Relaxed structures: Ag(111) on Zr-ended Zr2SnC(0001) (211 MAX structure)

The metal film is strained to fit the substrate, and the learned potential PET-MAD placed it. DFT then relaxed the substrate's upper half and the film's two nearest planes, with the rest of the film rigid.

The substrate's slab alone (14 C, 14 Sn and 28 Zr atoms), relaxed in r2SCAN+rVV10:
56
Lattice="1.6828 -8.7439 0 8.4138 -2.9146 0 0 0 33.0023" pbc="T T F"
Sn 6.731 -9.714 5.5
Sn 1.683 -6.799 5.5
Sn 5.048 -6.799 5.5
Sn 8.413 -6.799 5.5
Sn 3.365 -3.885 5.5
Sn 6.731 -3.885 5.5
Sn 1.682 -0.97 5.5
Zr 8.414 -10.687 8.073
Zr 3.366 -7.773 8.073
Zr 6.731 -7.773 8.073
Zr 1.683 -4.858 8.073
Zr 5.048 -4.858 8.073
Zr 8.414 -4.858 8.073
Zr 3.366 -1.943 8.073
C 5.048 -8.744 9.316
C 8.414 -8.744 9.316
C 3.365 -5.829 9.316
C 6.731 -5.829 9.316
C 1.683 -2.914 9.316
C 5.048 -2.914 9.316
C 0 0 9.316
Zr 6.731 -9.715 10.563
Zr 1.683 -6.801 10.563
Zr 5.048 -6.801 10.563
Zr 8.414 -6.801 10.563
Zr 3.365 -3.886 10.563
Zr 6.731 -3.886 10.563
Zr 1.683 -0.971 10.563
Sn 8.414 -10.687 12.969
Sn 3.366 -7.772 12.969
Sn 6.731 -7.772 12.969
Sn 1.683 -4.858 12.969
Sn 5.048 -4.858 12.969
Sn 8.414 -4.858 12.969
Sn 3.366 -1.943 12.969
Zr 6.73 -9.72 15.391
Zr 1.681 -6.805 15.391
Zr 5.047 -6.805 15.391
Zr 8.412 -6.805 15.391
Zr 3.364 -3.89 15.391
Zr 6.73 -3.89 15.391
Zr 1.681 -0.976 15.391
C 5.047 -8.748 16.645
C 8.412 -8.748 16.645
C 3.364 -5.834 16.645
C 6.729 -5.834 16.645
C 1.681 -2.919 16.645
C 5.047 -2.919 16.645
C 8.412 -2.919 16.645
Zr 8.412 -10.691 17.868
Zr 3.364 -7.777 17.868
Zr 6.729 -7.777 17.868
Zr 1.681 -4.862 17.868
Zr 5.047 -4.862 17.868
Zr 8.412 -4.862 17.868
Zr 3.364 -1.947 17.868

The strained film alone (36 Ag atoms), relaxed in r2SCAN+rVV10:
36
Lattice="1.6828 -8.7439 0 8.4138 -2.9146 0 0 0 33.0023" pbc="T T F"
Ag 8.944 -9.679 20.301
Ag 6.139 -8.708 20.301
Ag 3.334 -7.736 20.301
Ag 8.383 -6.765 20.301
Ag 5.578 -5.793 20.301
Ag 2.773 -4.822 20.301
Ag 7.822 -3.85 20.301
Ag 5.017 -2.878 20.301
Ag 2.213 -1.907 20.301
Ag 7.262 -10.003 22.585
Ag 4.457 -9.032 22.585
Ag 1.652 -8.06 22.585
Ag 6.701 -7.088 22.585
Ag 3.896 -6.117 22.585
Ag 1.091 -5.145 22.585
Ag 6.14 -4.174 22.585
Ag 3.335 -3.202 22.585
Ag 0.531 -2.231 22.585
Ag 7.824 -8.382 24.873
Ag 5.02 -7.411 24.873
Ag 2.215 -6.439 24.873
Ag 7.263 -5.468 24.873
Ag 4.459 -4.496 24.873
Ag 1.654 -3.525 24.873
Ag 6.702 -2.553 24.873
Ag 3.898 -1.581 24.873
Ag 1.093 -0.61 24.873
Ag 8.946 -9.678 27.226
Ag 6.142 -8.706 27.226
Ag 3.337 -7.734 27.226
Ag 8.385 -6.763 27.226
Ag 5.581 -5.792 27.226
Ag 2.776 -4.82 27.226
Ag 7.824 -3.848 27.226
Ag 5.02 -2.877 27.226
Ag 2.215 -1.905 27.226
